Relaxed structures from a DFT study of the reaction Al* + SiCl4(g) → [1 Si in Al's place, with 1 Cl adsorbed]* + AlCl3(g) at a top Al atom (originally bonded to 3 O) on bare amorphous Al2O3

They can include metastable forms and reference structures, such as a clean host or a free molecule. Learned potentials proposed many of the starting structures, and made any amorphous part.

A slab (Al35ClH6O57Si), relaxed in r2SCAN+rVV10 with the first 52 atoms held:
100
Lattice="10.3634 0 0 -0.0736 10.699 0 0 0 30" pbc="T T F"
H 0.559 4.656 6
H 9.607 0.713 6.199
H 5.632 10.403 6.731
O 0.467 5.129 6.829
O 9.748 10.666 6.761
H 9.216 6.821 7.071
O 5.081 10.394 7.52
H 5.85 3.325 7.611
H 1.074 0.032 7.696
O 8.667 6.339 7.703
O 9.895 2.857 7.856
O 7.309 9.059 7.923
O 7.394 1.112 8.008
O 5.21 2.731 8.013
O 2.407 3.369 8.13
Al 9.449 4.684 8.081
Al 1.776 5.05 8.104
O 2.843 6.349 8.106
Al 8.641 10.293 8.097
O 1.708 0.529 8.281
Al 1.059 2.227 8.485
Al 5.694 1.061 8.626
O 7.882 4.029 8.639
O 9.609 8.793 8.656
Al 8.473 2.212 8.85
Al 5.698 9.097 8.78
Al 8.071 7.672 8.858
O 3.776 9.044 9.201
Al 3.864 3.176 9.336
O 0.419 4.942 9.326
O 9.387 0.712 9.424
Al 3.141 7.388 9.432
O 4.031 1.361 9.509
O 6.329 7.542 9.528
Al 2.936 10.63 9.5
O 5.972 10.427 9.972
Al 6.879 4.149 10.114
O 0.801 2.328 10.245
O 5.134 4.168 10.174
Al 10.305 8.272 10.16
O 1.593 7.613 10.329
O 9.011 7.104 10.36
O 7.605 2.534 10.503
O 2.728 4.054 10.619
Al 0.226 0.58 10.739
O 4.096 6.629 10.674
Al 0.954 4.024 10.781
O 1.936 10.629 10.955
O 7.274 5.504 11.122
Al 5.875 6.843 11.183
O 9.971 9.604 11.252
Al 4.009 4.947 11.604
Al 5.868 10.117 11.682
Al 8.95 6.032 11.76
Al 8.095 1.832 11.998
O 10.156 4.627 11.986
Al 1.835 7.17 12.049
O 9.775 1.361 12.181
O 6.269 8.399 12.156
O 7.239 0.374 12.46
O 0.109 7.329 12.482
O 2.458 5.625 12.634
O 4.382 10.533 12.573
O 4.565 3.478 12.71
O 5.208 5.958 12.658
Al 2.504 10.358 12.688
O 2.548 8.508 12.934
Al 10.092 8.997 12.928
O 2.313 1.468 13.255
O 7.574 2.785 13.434
O 8.525 5.806 13.465
Al 0.544 1.343 13.576
O 0.769 10.283 13.556
O 8.534 9.055 13.75
Al 3.48 2.612 13.831
Al 6.903 8.359 13.827
Al 5.912 3.264 13.867
Al 9.906 4.662 13.857
Al 7.817 10.637 14.103
O 0.026 2.929 14.157
Al 4.837 0.029 14.358
Al 2.421 5.37 14.4
Al 5.152 6.065 14.383
O 4.987 1.797 14.526
O 6.298 9.89 14.605
Al 2.684 8.345 14.744
O 0.72 5.615 14.814
Al 8.764 2.658 14.855
O 2.955 3.849 14.868
O 6.108 4.66 14.921
O 3.541 6.703 14.906
O 6.497 7.086 14.884
O 8.856 0.965 15.041
O 3.438 9.868 15.005
Al 7.78 5.754 15.104
O 8.723 4.261 15.424
O 1.084 8.064 15.397
Si 0.204 6.813 15.906
O 8.983 6.856 15.905
Cl 0.938 6.222 17.724

A slab (Al35ClH6O57Si), relaxed in r2SCAN+rVV10 with the first 52 atoms held:
100
Lattice="10.3634 0 0 -0.0736 10.699 0 0 0 30" pbc="T T F"
H 0.559 4.656 6
H 9.607 0.713 6.199
H 5.632 10.403 6.731
O 0.467 5.129 6.829
O 9.748 10.666 6.761
H 9.216 6.821 7.071
O 5.081 10.394 7.52
H 5.85 3.325 7.611
H 1.074 0.032 7.696
O 8.667 6.339 7.703
O 9.895 2.857 7.856
O 7.309 9.059 7.923
O 7.394 1.112 8.008
O 5.21 2.731 8.013
O 2.407 3.369 8.13
Al 9.449 4.684 8.081
Al 1.776 5.05 8.104
O 2.843 6.349 8.106
Al 8.641 10.293 8.097
O 1.708 0.529 8.281
Al 1.059 2.227 8.485
Al 5.694 1.061 8.626
O 7.882 4.029 8.639
O 9.609 8.793 8.656
Al 8.473 2.212 8.85
Al 5.698 9.097 8.78
Al 8.071 7.672 8.858
O 3.776 9.044 9.201
Al 3.864 3.176 9.336
O 0.419 4.942 9.326
O 9.387 0.712 9.424
Al 3.141 7.388 9.432
O 4.031 1.361 9.509
O 6.329 7.542 9.528
Al 2.936 10.63 9.5
O 5.972 10.427 9.972
Al 6.879 4.149 10.114
O 0.801 2.328 10.245
O 5.134 4.168 10.174
Al 10.305 8.272 10.16
O 1.593 7.613 10.329
O 9.011 7.104 10.36
O 7.605 2.534 10.503
O 2.728 4.054 10.619
Al 0.226 0.58 10.739
O 4.096 6.629 10.674
Al 0.954 4.024 10.781
O 1.936 10.629 10.955
O 7.274 5.504 11.122
Al 5.875 6.843 11.183
O 9.971 9.604 11.252
Al 4.009 4.947 11.604
Al 5.872 10.117 11.683
Al 8.951 6.033 11.762
Al 8.095 1.834 12
O 10.155 4.622 11.99
Al 1.83 7.17 12.049
O 9.776 1.364 12.181
O 6.276 8.399 12.153
O 7.237 0.378 12.469
O 0.105 7.333 12.482
O 2.456 5.625 12.632
O 4.383 10.532 12.568
O 4.57 3.482 12.709
O 5.207 5.961 12.659
Al 2.508 10.356 12.687
O 2.542 8.509 12.932
Al 10.09 9.004 12.931
O 2.325 1.475 13.239
O 7.579 2.794 13.431
O 8.522 5.805 13.466
Al 0.564 1.356 13.555
O 0.769 10.294 13.555
Al 3.487 2.616 13.828
Al 6.905 8.356 13.824
O 8.533 9.065 13.756
Al 5.917 3.266 13.865
Al 9.898 4.653 13.862
Al 7.8 10.639 14.12
O 0.017 2.914 14.17
Al 4.832 0.029 14.353
Al 2.418 5.371 14.398
Al 5.151 6.066 14.384
O 4.989 1.797 14.521
O 6.283 9.877 14.602
Al 2.68 8.347 14.741
O 0.717 5.61 14.813
Al 8.753 2.653 14.87
O 2.951 3.848 14.863
O 6.106 4.66 14.922
O 3.538 6.705 14.905
O 6.497 7.086 14.884
O 3.422 9.878 14.992
O 8.784 0.971 15.1
Al 7.778 5.755 15.105
O 8.722 4.263 15.424
O 1.078 8.063 15.388
Si 0.202 6.812 15.903
O 8.981 6.857 15.905
Cl 0.944 6.224 17.719

A slab (Al35ClH6O57Si), relaxed in r2SCAN+rVV10 with the first 52 atoms held:
100
Lattice="10.3634 0 0 -0.0736 10.699 0 0 0 30" pbc="T T F"
H 0.559 4.656 6
H 9.607 0.713 6.199
H 5.632 10.403 6.731
O 0.467 5.129 6.829
O 9.748 10.666 6.761
H 9.216 6.821 7.071
O 5.081 10.394 7.52
H 5.85 3.325 7.611
H 1.074 0.032 7.696
O 8.667 6.339 7.703
O 9.895 2.857 7.856
O 7.309 9.059 7.923
O 7.394 1.112 8.008
O 5.21 2.731 8.013
O 2.407 3.369 8.13
Al 9.449 4.684 8.081
Al 1.776 5.05 8.104
O 2.843 6.349 8.106
Al 8.641 10.293 8.097
O 1.708 0.529 8.281
Al 1.059 2.227 8.485
Al 5.694 1.061 8.626
O 7.882 4.029 8.639
O 9.609 8.793 8.656
Al 8.473 2.212 8.85
Al 5.698 9.097 8.78
Al 8.071 7.672 8.858
O 3.776 9.044 9.201
Al 3.864 3.176 9.336
O 0.419 4.942 9.326
O 9.387 0.712 9.424
Al 3.141 7.388 9.432
O 4.031 1.361 9.509
O 6.329 7.542 9.528
Al 2.936 10.63 9.5
O 5.972 10.427 9.972
Al 6.879 4.149 10.114
O 0.801 2.328 10.245
O 5.134 4.168 10.174
Al 10.305 8.272 10.16
O 1.593 7.613 10.329
O 9.011 7.104 10.36
O 7.605 2.534 10.503
O 2.728 4.054 10.619
Al 0.226 0.58 10.739
O 4.096 6.629 10.674
Al 0.954 4.024 10.781
O 1.936 10.629 10.955
O 7.274 5.504 11.122
Al 5.875 6.843 11.183
O 9.971 9.604 11.252
Al 4.009 4.947 11.604
Al 5.912 10.075 11.687
Al 8.89 6.135 11.815
Al 8.093 1.788 11.97
Al 1.846 7.167 12.044
O 10.111 4.654 12.092
O 6.337 8.377 12.108
O 9.799 1.378 12.193
O 7.254 0.357 12.474
O 0.129 7.334 12.5
O 4.408 10.52 12.522
O 2.444 5.607 12.632
O 4.559 3.501 12.695
O 5.185 5.985 12.68
Al 2.569 10.335 12.681
O 2.583 8.484 12.92
Al 10.112 9.017 12.935
O 2.369 1.476 13.172
O 7.565 2.837 13.31
O 8.117 6.547 13.342
Al 0.647 1.307 13.511
O 0.827 10.273 13.549
Al 7.143 8.132 13.717
Al 3.518 2.594 13.813
Al 5.926 3.291 13.812
O 8.619 9.157 13.82
Al 10.229 4.489 13.894
Al 7.718 10.614 14.18
O 0.081 2.768 14.279
Al 4.806 10.695 14.308
Al 2.525 5.393 14.402
Al 5.207 6.137 14.411
O 5.027 1.79 14.47
O 6.257 9.761 14.529
Al 8.69 2.688 14.734
Al 2.714 8.37 14.729
O 2.914 3.816 14.833
O 0.82 5.623 14.83
O 6.165 4.685 14.872
O 3.576 6.728 14.924
O 3.386 9.946 14.91
O 8.798 4.412 14.973
Al 7.794 5.896 15.005
O 6.455 7.171 15.04
O 8.473 1.086 15.199
O 1.13 8.075 15.414
Si 0.266 6.821 15.92
O 9.049 6.829 15.903
Cl 0.987 6.213 17.735

A slab (Al35ClH6O57Si), relaxed in r2SCAN+rVV10 with the first 52 atoms held:
100
Lattice="10.3634 0 0 -0.0736 10.699 0 0 0 30" pbc="T T F"
H 0.559 4.656 6
H 9.607 0.713 6.199
H 5.632 10.403 6.731
O 0.467 5.129 6.829
O 9.748 10.666 6.761
H 9.216 6.821 7.071
O 5.081 10.394 7.52
H 5.85 3.325 7.611
H 1.074 0.032 7.696
O 8.667 6.339 7.703
O 9.895 2.857 7.856
O 7.309 9.059 7.923
O 7.394 1.112 8.008
O 5.21 2.731 8.013
O 2.407 3.369 8.13
Al 9.449 4.684 8.081
Al 1.776 5.05 8.104
O 2.843 6.349 8.106
Al 8.641 10.293 8.097
O 1.708 0.529 8.281
Al 1.059 2.227 8.485
Al 5.694 1.061 8.626
O 7.882 4.029 8.639
O 9.609 8.793 8.656
Al 8.473 2.212 8.85
Al 5.698 9.097 8.78
Al 8.071 7.672 8.858
O 3.776 9.044 9.201
Al 3.864 3.176 9.336
O 0.419 4.942 9.326
O 9.387 0.712 9.424
Al 3.141 7.388 9.432
O 4.031 1.361 9.509
O 6.329 7.542 9.528
Al 2.936 10.63 9.5
O 5.972 10.427 9.972
Al 6.879 4.149 10.114
O 0.801 2.328 10.245
O 5.134 4.168 10.174
Al 10.305 8.272 10.16
O 1.593 7.613 10.329
O 9.011 7.104 10.36
O 7.605 2.534 10.503
O 2.728 4.054 10.619
Al 0.226 0.58 10.739
O 4.096 6.629 10.674
Al 0.954 4.024 10.781
O 1.936 10.629 10.955
O 7.274 5.504 11.122
Al 5.875 6.843 11.183
O 9.971 9.604 11.252
Al 4.009 4.947 11.604
Al 8.8 6.028 11.736
Al 5.913 10.143 11.696
Al 8.141 1.844 12.009
O 10.143 4.758 12.04
Al 2.063 7.268 12.085
O 6.286 8.429 12.09
O 9.85 1.417 12.16
O 7.336 0.357 12.392
O 2.511 5.656 12.633
O 5.208 6.01 12.646
O 4.456 10.664 12.568
O 4.596 3.527 12.732
Al 2.606 10.477 12.692
O 2.81 8.594 12.906
Al 10.15 9.178 12.926
O 0.383 7.493 13.072
O 8.137 6.666 13.191
O 2.318 1.529 13.257
O 7.59 2.747 13.433
O 0.931 10.286 13.542
Al 0.486 1.286 13.702
Al 7.169 8.226 13.653
O 8.659 9.179 13.747
Al 3.521 2.625 13.85
Al 10.319 4.496 13.84
Al 5.967 3.298 13.917
Al 7.87 10.696 14.084
O 0.231 2.899 14.34
Al 4.975 0.097 14.367
Al 2.64 5.424 14.42
Al 5.289 6.189 14.371
O 5.026 1.858 14.543
O 6.399 9.92 14.54
O 9.209 0.983 14.68
O 0.929 5.657 14.742
Al 2.93 8.444 14.735
O 8.86 4.535 14.774
O 6.254 4.787 14.817
Al 8.781 2.728 14.942
O 3.042 3.881 14.9
Al 7.86 5.968 14.869
O 3.687 6.772 14.904
Si 0.261 7.172 14.858
O 6.526 7.257 14.967
O 3.562 9.988 15.038
O 1.368 8.131 15.443
O 9.205 7.034 15.514
Cl 7.589 2.489 16.702
